Relaxed point defects in Sn2GeSi (I-42d)

Each is one defect in a periodic cell, named by the atoms that it adds and removes. Nearby atoms may have rearranged, and its site needn't be the most stable one. Unless it was free, the lattice is the bulk crystal's, which may come from another functional.

Ni in place of one Sn atom (Ge12NiSi12Sn23, charge -2, atomic moments summing to 1.4 μB), loosely relaxed in r2SCAN:
48
Lattice="3.0347 -9.1042 -6.0695 3.0347 9.1042 -6.0695 9.1042 -3.0347 6.0695" pbc="T T T"
Ge 6.062 -3.006 -9.089
Sn 4.592 -4.632 -7.567
Sn 7.632 -1.433 -7.624
Sn 4.593 1.511 -7.613
Ge 9.055 -3.056 -6.066
Si 6.062 -0.015 -6.084
Si 12.127 -0.006 -6.082
Ge 3.049 3.037 -6.075
Si 5.849 -6.289 -5.965
Ge 3.301 -8.852 -5.865
Sn 7.453 -4.646 -4.606
Sn 13.721 -4.458 -4.588
Sn 4.576 -1.543 -4.563
Sn 7.537 1.515 -4.555
Ni 4.667 -7.54 -4.54
Sn 10.652 -1.545 -4.548
Sn 4.584 4.585 -4.545
Si 5.834 -8.902 -3.212
Ge 3.236 -6.312 -3.2
Ge 9.065 -6.078 -3.051
Si 6.051 -3.077 -3.05
Si 12.16 -3.044 -3.032
Ge 3.045 -0.006 -3.039
Ge 9.1 -0.006 -3.037
Si 6.065 3.047 -3.038
Sn 7.523 -7.679 -1.574
Sn 4.499 -4.58 -1.563
Sn 10.614 -4.536 -1.529
Sn 7.561 -1.567 -1.522
Sn 1.493 -1.488 -1.456
Sn 4.501 1.602 -1.499
Sn 10.624 1.565 -1.509
Sn 7.587 4.531 -1.51
Sn 10.688 -10.609 -1.448
Ge 6.07 -6.076 -0.021
Ge 12.125 -6.112 -0.013
Si 3.045 -3.024 -0.021
Si 9.103 -3.039 -0.007
Ge 6.048 0.02 -0.02
Si 9.141 3.081 0.009
Sn 7.609 -4.558 1.522
Sn 10.583 -1.514 1.525
Sn 4.446 -1.436 1.545
Sn 7.628 1.538 1.509
Sn 10.636 -7.668 1.565
Ge 6.068 -2.985 3.049
Si 9.095 0.012 3.035
Si 9.139 -6.063 3.052

Ni in place of one Sn atom (Ge12NiSi12Sn23), loosely relaxed in r2SCAN:
48
Lattice="3.0347 -9.1042 -6.0695 3.0347 9.1042 -6.0695 9.1042 -3.0347 6.0695" pbc="T T T"
Ge 6.088 -2.996 -9.085
Sn 4.571 -4.612 -7.601
Sn 7.614 -1.446 -7.57
Sn 4.585 1.478 -7.569
Si 12.116 -0.022 -6.053
Ge 3.069 3.059 -6.062
Si 5.817 -6.295 -6.018
Ge 9.051 -3.076 -6.042
Si 6.071 -0.012 -6.043
Ge 9.122 3.036 -6.025
Ge 3.329 -8.822 -5.917
Sn 7.432 -4.667 -4.564
Sn 13.768 -4.418 -4.553
Sn 4.58 -1.555 -4.559
Ni 4.674 -7.525 -4.53
Sn 10.641 -1.549 -4.513
Sn 7.541 1.519 -4.52
Sn 4.602 4.59 -4.529
Si 5.802 -8.877 -3.13
Ge 3.257 -6.339 -3.115
Ge 9.072 -6.088 -3.051
Ge 3.066 0.013 -3.06
Si 6.046 -3.072 -3.034
Si 12.161 -3.046 -3.025
Ge 9.105 0.002 -3.015
Si 6.086 3.073 -3.016
Sn 10.691 -10.546 -1.469
Sn 7.538 -7.636 -1.534
Sn 4.551 -4.574 -1.519
Sn 10.607 -4.538 -1.521
Sn 7.567 -1.561 -1.51
Sn 1.561 -1.481 -1.484
Sn 4.518 1.598 -1.513
Sn 10.649 1.572 -1.502
Sn 7.605 4.549 -1.488
Ge 12.134 -6.107 -0.016
Si 3.05 -3.013 0.006
Si 9.108 -3.033 -0.003
Ge 6.067 0.05 -0.015
Si 9.191 3.115 0.003
Sn 10.671 -7.682 1.544
Sn 7.632 -4.54 1.537
Sn 10.594 -1.509 1.509
Sn 4.452 -1.391 1.53
Sn 7.657 1.577 1.499
Si 9.106 0.026 3.003
Si 9.172 -6.061 3.078
Ge 6.072 -2.961 3.078

Ni in place of one Sn atom (Ge12NiSi12Sn23, charge +2), loosely relaxed in r2SCAN:
48
Lattice="3.0347 -9.1042 -6.0695 3.0347 9.1042 -6.0695 9.1042 -3.0347 6.0695" pbc="T T T"
Ge 6.058 -3.04 -9.097
Sn 4.591 1.486 -7.654
Sn 7.585 -1.432 -7.636
Sn 4.546 -4.624 -7.514
Ge 9.057 -3.046 -6.114
Si 6.05 -0.003 -6.104
Si 12.082 -0.009 -6.089
Ge 3.077 3.067 -6.115
Ge 9.065 3.029 -6.049
Ge 3.21 -8.919 -5.9
Si 5.842 -6.261 -5.863
Ni 4.573 -7.592 -4.559
Sn 4.576 -1.519 -4.56
Sn 10.62 -1.533 -4.556
Sn 7.492 -4.585 -4.548
Sn 13.675 -4.507 -4.547
Sn 7.495 1.514 -4.534
Sn 4.59 4.581 -4.546
Si 5.873 -8.934 -3.257
Ge 3.209 -6.228 -3.246
Si 12.127 -3.032 -3.07
Ge 9.081 0.005 -3.059
Ge 9.07 -6.059 -3.033
Si 6.054 -3.027 -3.042
Ge 3.034 0.012 -3.042
Si 6.012 3.05 -3.001
Si 12.144 3.053 -2.999
Sn 7.514 -7.635 -1.583
Sn 4.553 -4.547 -1.572
Sn 10.666 -10.547 -1.509
Sn 10.616 -4.505 -1.519
Sn 1.53 -1.503 -1.499
Sn 7.586 -1.542 -1.52
Sn 4.48 1.557 -1.45
Sn 10.616 1.556 -1.529
Sn 7.584 4.522 -1.525
Ge 12.119 -6.062 -0.004
Si 3.034 -3.035 -0.024
Si 9.106 -3.014 0
Ge 6.089 0.038 -0.004
Si 9.136 3.071 -0.029
Sn 10.586 -7.61 1.487
Sn 7.627 -4.546 1.484
Sn 4.495 -1.457 1.472
Sn 10.622 -1.49 1.493
Sn 7.639 1.576 1.528
Si 9.119 0.03 3.019
Ge 6.057 -2.997 3.054

Ni in place of one Sn atom (Ge12NiSi12Sn23, charge -3, atomic moments summing to 0.7 μB), loosely relaxed in r2SCAN:
48
Lattice="3.0347 -9.1042 -6.0695 3.0347 9.1042 -6.0695 9.1042 -3.0347 6.0695" pbc="T T T"
Ge 6.059 -3.011 -9.078
Sn 7.652 -1.4 -7.653
Sn 4.627 1.523 -7.638
Sn 4.626 -4.653 -7.522
Ge 3.043 -3.071 -6.067
Ge 9.078 -3.02 -6.077
Si 6.069 -0.013 -6.086
Ge 3.055 3.026 -6.083
Si 5.875 -6.277 -5.863
Ge 3.249 -8.897 -5.844
Ni 4.637 -7.592 -4.596
Sn 7.491 -4.608 -4.622
Sn 13.686 -4.504 -4.599
Sn 10.68 -1.529 -4.558
Sn 7.544 1.523 -4.56
Sn 4.584 -1.524 -4.539
Sn 4.582 4.584 -4.546
Si 5.841 -8.833 -3.234
Ge 3.307 -6.324 -3.232
Ge 9.074 -6.058 -3.039
Si 6.072 -3.069 -3.042
Si 12.175 -3.043 -3.029
Ge 3.036 -0.004 -3
Ge 9.107 -0.007 -3.041
Si 6.052 3.035 -3.032
Sn 7.539 -7.685 -1.572
Sn 4.497 -4.575 -1.569
Sn 10.633 -4.528 -1.518
Sn 7.568 -1.561 -1.513
Sn 4.488 1.618 -1.456
Sn 10.62 1.56 -1.507
Sn 7.581 4.527 -1.517
Sn 10.678 -10.651 -1.444
Sn 1.451 -1.503 -1.445
Si 9.126 -9.097 -0.022
Ge 6.081 -6.07 -0.034
Si 3.042 -3.021 -0.028
Si 9.111 -3.037 0.004
Ge 6.042 0.008 -0.004
Si 9.108 3.05 0.015
Sn 7.609 -4.564 1.526
Sn 10.592 -1.512 1.542
Sn 7.618 1.515 1.536
Sn 10.665 -7.68 1.575
Sn 4.419 -1.43 1.557
Si 9.141 -6.084 3.037
Ge 6.056 -2.99 3.029
Si 9.103 0.001 3.07

Ni in place of one Sn atom (Ge12NiSi12Sn23, charge -1, atomic moments summing to 0.7 μB), loosely relaxed in r2SCAN:
48
Lattice="3.0347 -9.1042 -6.0695 3.0347 9.1042 -6.0695 9.1042 -3.0347 6.0695" pbc="T T T"
Ge 6.07 -3.008 -9.092
Sn 4.598 -4.639 -7.579
Sn 7.612 -1.434 -7.603
Sn 4.589 1.473 -7.592
Ge 3.043 -3.079 -6.089
Ge 9.066 -3.051 -6.066
Si 6.062 -0.022 -6.053
Si 12.13 -0.022 -6.082
Ge 3.058 3.044 -6.078
Ge 9.12 3.031 -6.051
Si 5.856 -6.281 -5.956
Ge 3.279 -8.867 -5.884
Ni 4.645 -7.553 -4.561
Sn 7.461 -4.639 -4.603
Sn 13.721 -4.468 -4.583
Sn 4.576 -1.552 -4.547
Sn 10.654 -1.544 -4.537
Sn 7.539 1.515 -4.537
Sn 4.589 4.581 -4.541
Si 5.799 -8.852 -3.153
Ge 3.275 -6.348 -3.129
Ge 9.072 -6.074 -3.054
Si 6.062 -3.076 -3.041
Si 12.161 -3.055 -3.034
Ge 3.046 -0.001 -3.036
Ge 9.102 -0.008 -3.031
Si 6.066 3.053 -3.031
Sn 7.538 -7.647 -1.553
Sn 10.68 -10.603 -1.473
Sn 4.542 -4.577 -1.541
Sn 10.614 -4.542 -1.525
Sn 7.567 -1.568 -1.515
Sn 1.501 -1.497 -1.479
Sn 4.504 1.6 -1.501
Sn 10.629 1.56 -1.512
Sn 7.588 4.534 -1.507
Si 3.034 -3.023 -0.018
Si 9.112 -3.041 -0.004
Ge 6.057 0.032 -0.017
Si 9.149 3.081 0.002
Sn 10.676 -7.694 1.531
Sn 7.624 -4.551 1.526
Sn 10.594 -1.517 1.517
Sn 4.424 -1.4 1.518
Sn 7.636 1.544 1.512
Ge 6.052 -2.977 3.048
Si 9.105 0.006 3.025
Si 9.16 -6.088 3.055

Ni in place of one Sn atom (Ge12NiSi12Sn23, charge +1, atomic moments summing to 0.7 μB), loosely relaxed in r2SCAN:
48
Lattice="3.0347 -9.1042 -6.0695 3.0347 9.1042 -6.0695 9.1042 -3.0347 6.0695" pbc="T T T"
Ge 6.082 -3.019 -9.083
Sn 4.564 -4.621 -7.555
Sn 7.606 -1.437 -7.598
Sn 4.596 1.482 -7.605
Ge 9.063 -3.055 -6.071
Si 6.068 -0.006 -6.065
Si 12.105 -0.018 -6.067
Ge 3.08 3.059 -6.081
Ge 9.101 3.03 -6.032
Ge 3.265 -8.882 -5.909
Si 5.84 -6.274 -5.935
Sn 7.471 -4.621 -4.552
Sn 4.583 -1.539 -4.558
Ni 4.623 -7.567 -4.541
Sn 13.724 -4.467 -4.54
Sn 10.639 -1.54 -4.526
Sn 7.525 1.516 -4.519
Sn 4.602 4.583 -4.531
Si 5.848 -8.907 -3.19
Ge 3.234 -6.28 -3.177
Ge 9.077 -6.076 -3.042
Si 6.054 -3.05 -3.034
Si 12.149 -3.04 -3.04
Ge 3.057 0.013 -3.048
Ge 9.101 0.004 -3.029
Si 6.056 3.061 -3.002
Sn 7.534 -7.634 -1.553
Sn 10.68 -10.548 -1.488
Sn 4.56 -4.562 -1.54
Sn 10.614 -4.523 -1.516
Sn 7.583 -1.553 -1.51
Sn 1.553 -1.496 -1.491
Sn 4.505 1.577 -1.476
Sn 10.642 1.562 -1.507
Sn 7.599 4.538 -1.5
Ge 12.134 -6.084 -0.009
Si 3.046 -3.027 -0.006
Si 9.111 -3.026 0.002
Ge 6.084 0.043 -0.007
Si 9.17 3.094 -0.01
Sn 10.634 -7.645 1.514
Sn 7.634 -4.544 1.515
Sn 10.61 -1.502 1.506
Sn 4.481 -1.428 1.503
Sn 7.655 1.575 1.516
Si 9.118 0.027 3.014
Si 9.147 -6.058 3.079
Ge 6.071 -2.981 3.071
